Relaxed point defects in NaTl4In5Se10 (R-3m)

Each is one defect in a periodic cell, named by the atoms that it adds and removes. Nearby atoms may have rearranged, and its site needn't be the most stable one. Unless it was free, the lattice is the bulk crystal's, which may come from another functional.

One Se vacancy (In80Na16Se159Tl64, charge +2), relaxed in r2SCAN+rVV10:
319
Lattice="-16.0401 0 0 -8.02 -13.8911 0 -8.02 4.6304 37.4284" pbc="T T T"
Na -18.045 -10.419 -0.001
Na -14.035 -10.418 -0.002
Na -10.025 -10.418 -0.001
Na -6.015 -10.418 -0.002
Na -16.04 -6.945 -0.002
Na -12.03 -6.946 -0.001
Na -8.019 -6.946 0.001
Na -4.01 -6.945 -0.001
Na -14.034 -3.474 -0.001
Na -10.024 -3.473 0.001
Na -6.015 -3.473 0.001
Na -2.006 -3.473 -0.001
Na -12.029 0 -0.001
Na -8.02 0 0
Na -4.01 0 -0.001
Na -0.001 0 -0.002
Se -20.048 -11.57 1.897
Se -16.038 -11.572 1.899
Se -12.031 -11.569 1.896
Se -8.018 -11.57 1.897
Se -18.044 -8.098 1.897
Se -14.033 -8.099 1.899
Se -10.023 -8.095 1.899
Se -6.013 -8.096 1.903
Se -16.039 -4.627 1.896
Se -12.024 -4.627 1.903
Se -8.019 -4.625 1.913
Se -4.012 -4.627 1.903
Se -14.033 -1.153 1.893
Se -10.021 -1.156 1.903
Se -6.016 -1.155 1.9
Se -2.004 -1.154 1.897
In -22.058 -12.734 3.424
In -18.05 -12.731 3.427
In -14.037 -12.734 3.426
In -10.031 -12.731 3.425
In -20.052 -9.26 3.427
In -16.045 -9.259 3.426
In -12.031 -9.26 3.426
In -8.026 -9.258 3.428
In -18.047 -5.787 3.426
In -14.04 -5.786 3.427
In -10.027 -5.789 3.438
In -6.02 -5.786 3.438
In -16.042 -2.314 3.423
In -12.036 -2.313 3.428
In -8.021 -2.314 3.438
In -4.014 -2.312 3.429
Se -22.062 -10.421 4.958
Se -18.047 -10.418 4.966
Se -14.044 -10.418 4.961
Se -10.032 -10.422 4.962
Se -8.026 -6.955 4.978
Se -20.054 -6.947 4.961
Se -16.046 -6.95 4.964
Se -12.04 -6.948 4.963
Se -18.049 -3.473 4.958
Se -14.043 -3.474 4.96
Se -10.039 -3.47 4.974
Se -6.012 -3.469 4.978
Se -16.048 0 4.955
Se -12.036 0 4.96
Se -8.026 0.002 4.961
Se -4.014 0.001 4.962
Tl -24.062 -11.575 7.218
Tl -20.048 -11.572 7.217
Tl -16.039 -11.573 7.221
Tl -12.033 -11.572 7.22
Tl -22.048 -8.106 7.225
Tl -18.043 -8.102 7.22
Tl -14.039 -8.103 7.218
Tl -10.035 -8.108 7.227
Tl -20.04 -4.632 7.226
Tl -16.04 -4.632 7.217
Tl -12.042 -4.632 7.226
Tl -8.021 -4.628 7.228
Tl -18.045 -1.154 7.218
Tl -14.037 -1.154 7.216
Tl -10.027 -1.144 7.225
Tl -6.015 -1.142 7.227
Se -24.059 -9.251 9.534
Se -22.047 -5.786 9.534
Se -10.03 -5.786 9.532
Se -20.05 -2.31 9.536
Se -16.04 -2.32 9.539
Se -12.026 -2.312 9.534
Se -8.019 -2.303 9.533
Se -18.054 1.167 9.54
Se -14.027 1.167 9.535
Se -14.032 -12.702 9.58
Se -20.032 -9.269 9.575
Se -16.035 -9.256 9.577
Se -12.049 -9.269 9.578
Se -18.02 -5.794 9.58
Se -14.056 -5.795 9.58
Se -10.025 1.186 9.578
In -16.041 0.003 11.024
In -22.056 -10.41 11.053
In -18.037 -10.408 11.093
In -14.043 -10.412 11.103
In -10.028 -10.409 11.054
In -16.043 -6.952 11.102
In -20.055 -6.942 11.069
In -12.026 -6.941 11.069
In -8.023 -6.939 11.052
In -18.052 -3.475 11.055
In -14.032 -3.474 11.052
In -10.024 -3.473 11.052
In -6.02 -3.471 11.051
In -12.027 0 11.051
In -8.02 -0.003 11.071
In -4.02 0.001 11.057
Se -24.066 -11.573 12.579
Se -16.049 -11.586 12.638
Se -22.063 -8.102 12.594
Se -18.06 -8.1 12.639
Se -14.035 -8.099 12.636
Se -10.027 -8.101 12.597
Se -20.059 -4.631 12.595
Se -12.033 -4.63 12.595
Se -8.024 -4.63 12.589
Se -18.054 -1.16 12.582
Se -14.038 -1.16 12.579
Se -10.031 -1.161 12.593
Se -6.021 -1.164 12.598
Se -20.12 -11.614 12.659
Se -11.964 -11.615 12.672
Se -16.044 -4.553 12.669
Tl -16.046 -2.201 14.8
Tl -17.952 1.1 14.799
Tl -14.121 1.11 14.792
Tl -20.066 -9.269 14.868
Tl -16.045 -9.26 14.895
Tl -12.019 -9.269 14.871
Tl -24.062 -9.234 14.855
Tl -22.061 -5.783 14.864
Tl -18.047 -5.77 14.868
Tl -14.039 -5.767 14.871
Tl -10.021 -5.783 14.863
Tl -20.076 -2.328 14.857
Tl -12.011 -2.327 14.858
Tl -8.022 -2.319 14.866
Tl -10.044 1.151 14.87
Tl -6.003 1.151 14.868
Se -26.021 -10.446 17.169
Se -22.099 -10.444 17.174
Se -18.047 -10.417 17.174
Se -14.034 -10.415 17.17
Se -24.059 -6.945 17.183
Se -20.04 -6.947 17.157
Se -16.04 -6.94 17.169
Se -12.039 -6.947 17.151
Se -22.05 -3.466 17.187
Se -10.027 -3.466 17.185
Se -18.039 -3.416 17.171
Se -14.04 -3.414 17.172
Se -20 -0.019 17.17
Se -12.08 -0.021 17.177
Se -8.021 0.014 17.158
In -20.052 -11.574 18.684
In -12.035 -11.574 18.677
In -22.039 -8.069 18.698
In -18.045 -8.102 18.707
In -14.039 -8.103 18.705
In -10.046 -8.069 18.692
In -20.069 -4.66 18.699
In -12.015 -4.66 18.693
In -16.041 -4.631 18.681
In -8.023 -4.63 18.73
In -9.991 -1.158 18.699
In -6.054 -1.157 18.698
In -8.021 2.316 18.71
In -24.062 -11.335 18.848
In -18.253 -1.275 18.847
In -13.832 -1.275 18.852
Se -16.044 -2.226 20.104
Se -17.97 1.113 20.098
Se -14.12 1.111 20.104
Se -20.075 -9.274 20.218
Se -16.045 -9.264 20.231
Se -12.016 -9.274 20.211
Se -22.055 -5.791 20.24
Se -18.049 -5.766 20.217
Se -14.039 -5.768 20.214
Se -10.036 -5.793 20.235
Se -8.023 -2.314 20.24
Se -10.052 1.143 20.219
Se -5.997 1.144 20.217
Se -24.068 -9.16 20.313
Se -20.136 -2.364 20.312
Se -11.949 -2.371 20.314
Tl -18.045 -10.42 22.549
Tl -14.031 -10.42 22.547
Tl -12.035 -6.951 22.535
Tl -20.043 -6.949 22.536
Tl -16.038 -6.944 22.549
Tl -8.018 0.007 22.536
Tl -22.039 -10.45 22.577
Tl -26.079 -10.446 22.579
Tl -24.058 -6.885 22.61
Tl -22.098 -3.501 22.609
Tl -18.011 -3.472 22.581
Tl -14.064 -3.472 22.581
Tl -9.974 -3.503 22.609
Tl -20.031 0.029 22.581
Tl -16.04 0.001 22.592
Tl -12.05 0.029 22.579
Se -26.061 -8.116 24.801
Se -22.048 -8.117 24.799
Se -18.036 -8.104 24.821
Se -14.035 -8.105 24.821
Se -20.03 -4.624 24.803
Se -16.034 -4.633 24.833
Se -12.038 -4.625 24.799
Se -18.037 -1.155 24.829
Se -14.033 -1.156 24.827
Se -22.036 -1.147 24.803
Se -10.034 -1.147 24.799
Se -20.048 2.318 24.834
Se -16.035 2.314 24.827
Se -12.023 2.317 24.831
Se -8.014 2.321 24.819
Se -24.052 -4.627 24.855
In -28.073 -9.262 26.366
In -24.058 -9.264 26.359
In -20.043 -9.264 26.364
In -16.038 -9.265 26.364
In -26.074 -5.795 26.367
In -22.043 -5.795 26.368
In -18.04 -5.794 26.364
In -14.034 -5.795 26.364
In -24.058 -2.305 26.367
In -20.046 -2.318 26.362
In -16.037 -2.321 26.378
In -12.028 -2.319 26.359
In -22.057 1.16 26.365
In -18.046 1.158 26.377
In -14.031 1.157 26.376
In -10.02 1.16 26.362
Se -26.066 -10.417 27.88
Se -22.055 -10.418 27.879
Se -18.045 -10.423 27.885
Se -14.037 -10.424 27.886
Se -24.061 -6.956 27.868
Se -16.041 -6.953 27.884
Se -20.055 -6.95 27.869
Se -12.027 -6.949 27.872
Se -22.049 -3.473 27.872
Se -18.049 -3.481 27.881
Se -14.03 -3.482 27.88
Se -10.03 -3.474 27.869
Se -20.056 -0.006 27.88
Se -16.041 -0.005 27.882
Se -12.025 -0.007 27.877
Se -8.022 -0.01 27.869
Tl -26.062 -8.105 30.208
Tl -22.056 -8.106 30.208
Tl -18.045 -8.106 30.206
Tl -14.032 -8.105 30.206
Tl -24.058 -4.632 30.203
Tl -20.049 -4.632 30.207
Tl -16.038 -4.632 30.201
Tl -12.027 -4.631 30.206
Tl -22.054 -1.161 30.207
Tl -18.044 -1.161 30.204
Tl -14.033 -1.16 30.204
Tl -10.026 -1.162 30.207
Tl -20.047 2.312 30.203
Tl -16.038 2.313 30.205
Tl -12.03 2.312 30.202
Tl -8.019 2.31 30.206
Se -28.061 -9.259 32.466
Se -24.053 -9.26 32.47
Se -20.046 -9.259 32.466
Se -16.033 -9.261 32.461
Se -26.058 -5.785 32.468
Se -22.049 -5.787 32.47
Se -18.039 -5.786 32.466
Se -14.026 -5.786 32.469
Se -24.053 -2.316 32.465
Se -20.044 -2.315 32.469
Se -16.034 -2.314 32.468
Se -12.023 -2.316 32.469
Se -22.049 1.157 32.467
Se -18.036 1.157 32.472
Se -14.03 1.158 32.469
Se -10.019 1.157 32.47
In -28.065 -6.948 33.999
In -24.058 -6.946 34.003
In -20.045 -6.948 34
In -16.037 -6.946 33.998
In -26.058 -3.474 34.002
In -22.053 -3.473 34.003
In -18.039 -3.474 34.001
In -14.033 -3.472 34.002
In -24.055 -0.003 34
In -20.047 -0.001 34.003
In -16.034 -0.002 34.002
In -12.029 -0.001 34.002
In -22.048 3.47 33.999
In -18.043 3.471 34.003
In -14.029 3.469 34.002
In -10.024 3.472 33.998
Se -30.078 -8.109 35.528
Se -26.066 -8.108 35.534
Se -22.057 -8.108 35.532
Se -18.045 -8.109 35.53
Se -28.071 -4.635 35.531
Se -24.061 -4.636 35.536
Se -20.052 -4.636 35.531
Se -16.041 -4.637 35.534
Se -26.067 -1.161 35.533
Se -22.055 -1.162 35.534
Se -18.047 -1.162 35.534
Se -14.036 -1.163 35.536
Se -24.062 2.312 35.528
Se -20.051 2.31 35.536
Se -16.042 2.311 35.534
Se -12.03 2.31 35.534

One Na vacancy (In80Na15Se160Tl64, charge -1), relaxed in r2SCAN+rVV10:
319
Lattice="-16.0401 0 0 -8.02 -13.8911 0 -8.02 4.6304 37.4284" pbc="T T T"
Na -20.124 -13.89 -0.003
Na -9.99 -10.476 0.001
Na -6.045 -10.468 0
Na -18.052 -10.418 -0.001
Na -14.029 -10.421 0.002
Na -8.018 -6.952 0.002
Na -16.044 -6.938 -0.002
Na -12.031 -6.947 0
Na -4.01 -6.946 0
Na -10.036 -3.468 -0.002
Na -6.01 -3.471 0.001
Na -14.073 -3.414 -0.002
Na -1.981 -3.412 0.002
Na -8.019 0.001 0
Na -3.94 -0.004 0.002
Se -20.048 -11.572 1.896
Se -16.04 -11.57 1.892
Se -12.027 -11.574 1.897
Se -8.016 -11.569 1.926
Se -18.042 -8.098 1.894
Se -14.035 -8.096 1.893
Se -10.03 -8.104 1.89
Se -6.007 -8.103 1.891
Se -16.039 -4.626 1.897
Se -12.035 -4.629 1.89
Se -8.02 -4.625 1.881
Se -4.002 -4.63 1.892
Se -14.031 -1.155 1.929
Se -2.001 -1.154 1.927
Se -10.025 -1.145 1.889
Se -6.01 -1.146 1.889
In -22.066 -12.738 3.432
In -18.051 -12.733 3.427
In -14.036 -12.732 3.426
In -10.019 -12.736 3.434
In -20.055 -9.262 3.426
In -16.042 -9.26 3.424
In -12.032 -9.262 3.427
In -8.023 -9.294 3.421
In -18.048 -5.784 3.428
In -14.039 -5.784 3.428
In -10.031 -5.79 3.413
In -6.018 -5.788 3.415
In -16.041 -2.306 3.434
In -12.062 -2.298 3.425
In -8.021 -2.309 3.412
In -3.981 -2.296 3.418
Se -8.027 -6.958 4.943
Se -10.038 -3.468 4.942
Se -6.011 -3.468 4.941
Se -22.044 -10.419 4.982
Se -18.045 -10.416 4.957
Se -14.045 -10.417 4.96
Se -10.047 -10.416 4.983
Se -16.047 -6.952 4.958
Se -20.058 -6.946 4.956
Se -12.035 -6.947 4.957
Se -18.046 -3.489 4.983
Se -14.047 -3.489 4.986
Se -16.045 -0.002 4.995
Se -12.027 0.014 4.984
Se -8.025 0 4.957
Se -4.026 0.013 4.981
Tl -24.061 -11.568 7.227
Tl -20.044 -11.568 7.233
Tl -16.041 -11.574 7.229
Tl -12.036 -11.57 7.232
Tl -22.06 -8.097 7.226
Tl -18.05 -8.099 7.23
Tl -14.036 -8.098 7.229
Tl -10.024 -8.095 7.226
Tl -20.057 -4.628 7.227
Tl -16.043 -4.635 7.233
Tl -12.025 -4.626 7.227
Tl -8.019 -4.629 7.214
Tl -18.051 -1.157 7.227
Tl -14.032 -1.157 7.226
Tl -10.024 -1.159 7.225
Tl -6.019 -1.16 7.225
Se -24.061 -9.251 9.55
Se -16.041 -9.254 9.544
Se -20.052 -9.248 9.548
Se -12.029 -9.249 9.547
Se -22.058 -5.782 9.548
Se -18.051 -5.785 9.546
Se -14.031 -5.784 9.544
Se -10.023 -5.782 9.547
Se -20.053 -2.31 9.549
Se -16.04 -2.308 9.544
Se -12.027 -2.31 9.549
Se -8.02 -2.313 9.549
Se -18.046 1.162 9.539
Se -14.035 1.162 9.541
Se -10.021 1.158 9.545
Se -6.019 1.159 9.545
In -22.059 -10.418 11.066
In -18.051 -10.418 11.066
In -14.038 -10.417 11.066
In -10.03 -10.419 11.065
In -20.055 -6.941 11.071
In -16.044 -6.94 11.065
In -12.033 -6.94 11.07
In -8.024 -6.939 11.069
In -18.048 -3.471 11.066
In -14.04 -3.471 11.066
In -10.026 -3.473 11.069
In -6.021 -3.473 11.068
In -16.045 0.005 11.064
In -12.033 0.005 11.065
In -8.023 0.003 11.07
In -4.012 0.005 11.065
Se -24.066 -11.575 12.602
Se -20.057 -11.576 12.602
Se -16.047 -11.572 12.603
Se -12.038 -11.576 12.601
Se -22.063 -8.105 12.603
Se -18.05 -8.106 12.601
Se -14.044 -8.105 12.601
Se -10.032 -8.106 12.601
Se -20.056 -4.629 12.604
Se -16.047 -4.631 12.601
Se -12.038 -4.628 12.604
Se -8.027 -4.63 12.609
Se -18.052 -1.16 12.599
Se -14.043 -1.158 12.598
Se -10.033 -1.159 12.602
Se -6.02 -1.159 12.601
Tl -24.063 -9.259 14.888
Tl -20.052 -9.26 14.886
Tl -16.043 -9.259 14.888
Tl -12.034 -9.259 14.886
Tl -22.058 -5.786 14.886
Tl -18.047 -5.787 14.886
Tl -14.038 -5.787 14.886
Tl -10.029 -5.786 14.886
Tl -20.052 -2.313 14.888
Tl -16.042 -2.315 14.886
Tl -12.033 -2.313 14.888
Tl -8.022 -2.313 14.886
Tl -18.048 1.16 14.886
Tl -14.037 1.16 14.886
Tl -10.028 1.16 14.886
Tl -6.019 1.16 14.886
Se -26.064 -10.414 17.185
Se -22.052 -10.415 17.186
Se -18.043 -10.415 17.188
Se -14.032 -10.415 17.189
Se -24.058 -6.943 17.186
Se -20.047 -6.943 17.186
Se -16.038 -6.943 17.187
Se -12.028 -6.944 17.185
Se -22.053 -3.47 17.186
Se -18.042 -3.47 17.186
Se -14.033 -3.47 17.185
Se -10.023 -3.469 17.188
Se -20.049 0.003 17.184
Se -16.038 0.002 17.184
Se -12.028 0.003 17.185
Se -8.018 0.003 17.186
In -22.056 -8.103 18.713
In -18.045 -8.103 18.714
In -14.035 -8.101 18.715
In -10.026 -8.103 18.714
In -20.05 -4.631 18.713
In -16.04 -4.632 18.713
In -12.031 -4.632 18.713
In -8.02 -4.632 18.713
In -18.046 -1.157 18.712
In -14.035 -1.158 18.712
In -10.026 -1.156 18.714
In -6.016 -1.158 18.713
In -16.041 2.314 18.712
In -12.03 2.314 18.714
In -8.021 2.314 18.714
In -4.009 2.314 18.714
Se -24.063 -9.265 20.241
Se -20.053 -9.265 20.241
Se -16.042 -9.265 20.243
Se -12.033 -9.265 20.241
Se -22.057 -5.792 20.241
Se -18.048 -5.791 20.241
Se -14.038 -5.79 20.243
Se -10.028 -5.791 20.241
Se -20.052 -2.319 20.24
Se -16.043 -2.319 20.238
Se -12.033 -2.319 20.24
Se -8.023 -2.319 20.24
Se -18.047 1.154 20.241
Se -14.039 1.154 20.24
Se -10.028 1.155 20.243
Se -6.017 1.154 20.241
Tl -26.063 -10.422 22.541
Tl -22.053 -10.421 22.541
Tl -18.043 -10.42 22.542
Tl -14.032 -10.421 22.542
Tl -24.058 -6.947 22.541
Tl -20.048 -6.947 22.54
Tl -16.037 -6.947 22.541
Tl -12.028 -6.947 22.54
Tl -22.053 -3.474 22.542
Tl -18.043 -3.475 22.541
Tl -14.033 -3.474 22.541
Tl -10.023 -3.475 22.541
Tl -20.047 -0.001 22.541
Tl -16.038 -0.002 22.54
Tl -12.028 -0.001 22.541
Tl -8.017 -0.001 22.54
Se -26.061 -8.103 24.825
Se -22.047 -8.103 24.826
Se -18.038 -8.102 24.829
Se -14.028 -8.102 24.83
Se -24.054 -4.63 24.822
Se -20.043 -4.631 24.827
Se -16.034 -4.63 24.828
Se -12.023 -4.632 24.825
Se -22.049 -1.155 24.825
Se -18.035 -1.156 24.829
Se -14.032 -1.155 24.825
Se -10.018 -1.156 24.827
Se -20.044 2.316 24.827
Se -16.033 2.312 24.828
Se -12.025 2.316 24.828
Se -8.013 2.315 24.829
In -28.066 -9.265 26.363
In -24.058 -9.262 26.358
In -20.046 -9.264 26.363
In -16.038 -9.264 26.365
In -26.06 -5.791 26.36
In -22.055 -5.789 26.36
In -18.041 -5.791 26.363
In -14.033 -5.79 26.362
In -24.055 -2.319 26.359
In -20.049 -2.319 26.359
In -16.035 -2.319 26.362
In -12.028 -2.319 26.357
In -22.05 1.156 26.363
In -18.044 1.156 26.362
In -14.03 1.154 26.362
In -10.023 1.156 26.362
Se -26.061 -10.42 27.884
Se -22.06 -10.42 27.881
Se -18.046 -10.424 27.888
Se -14.035 -10.424 27.887
Se -16.04 -6.951 27.886
Se -24.06 -6.947 27.881
Se -20.054 -6.95 27.882
Se -12.029 -6.95 27.88
Se -22.058 -3.48 27.882
Se -18.05 -3.476 27.882
Se -14.03 -3.478 27.884
Se -10.022 -3.479 27.878
Se -20.051 -0.011 27.884
Se -16.041 -0.005 27.885
Se -12.027 -0.012 27.882
Se -8.021 -0.007 27.881
Tl -26.064 -8.1 30.205
Tl -22.059 -8.101 30.205
Tl -18.05 -8.103 30.202
Tl -14.031 -8.102 30.203
Tl -24.062 -4.633 30.215
Tl -20.056 -4.634 30.203
Tl -16.039 -4.627 30.197
Tl -12.024 -4.633 30.203
Tl -22.059 -1.165 30.204
Tl -18.046 -1.162 30.201
Tl -14.032 -1.163 30.199
Tl -10.021 -1.163 30.204
Tl -20.043 2.31 30.197
Tl -16.04 2.315 30.2
Tl -12.037 2.308 30.197
Tl -8.021 2.31 30.201
Se -28.056 -9.273 32.448
Se -20.055 -9.274 32.447
Se -16.037 -9.259 32.433
Se -18.034 -5.772 32.446
Se -14.036 -5.771 32.45
Se -22.035 1.159 32.449
Se -10.038 1.16 32.45
Se -24.058 -9.261 32.474
Se -26.072 -5.793 32.491
Se -22.043 -5.792 32.49
Se -24.054 -2.303 32.487
Se -20.047 -2.314 32.472
Se -16.036 -2.308 32.471
Se -12.025 -2.314 32.473
Se -18.036 1.156 32.471
Se -14.038 1.155 32.474
In -28.101 -6.966 34.012
In -24.061 -6.952 34.018
In -20.02 -6.963 34.005
In -16.041 -6.957 33.996
In -26.065 -3.47 34.016
In -22.051 -3.471 34.016
In -18.043 -3.477 34.002
In -14.035 -3.475 34.003
In -24.059 0.032 34.008
In -20.05 0 34.003
In -16.04 -0.002 34.007
In -12.028 0.001 34.003
In -22.064 3.48 33.996
In -18.047 3.472 34.005
In -14.032 3.474 34.003
In -10.016 3.48 33.996
Se -30.081 -8.103 35.505
Se -26.071 -8.114 35.542
Se -22.056 -8.114 35.54
Se -18.053 -8.105 35.501
Se -28.079 -4.631 35.537
Se -24.062 -4.636 35.548
Se -20.048 -4.633 35.538
Se -16.044 -4.635 35.531
Se -26.076 -1.156 35.54
Se -22.052 -1.157 35.539
Se -18.048 -1.164 35.538
Se -14.039 -1.162 35.537
Se -24.067 2.308 35.501
Se -20.057 2.312 35.531
Se -16.043 2.31 35.537
Se -12.033 2.311 35.53
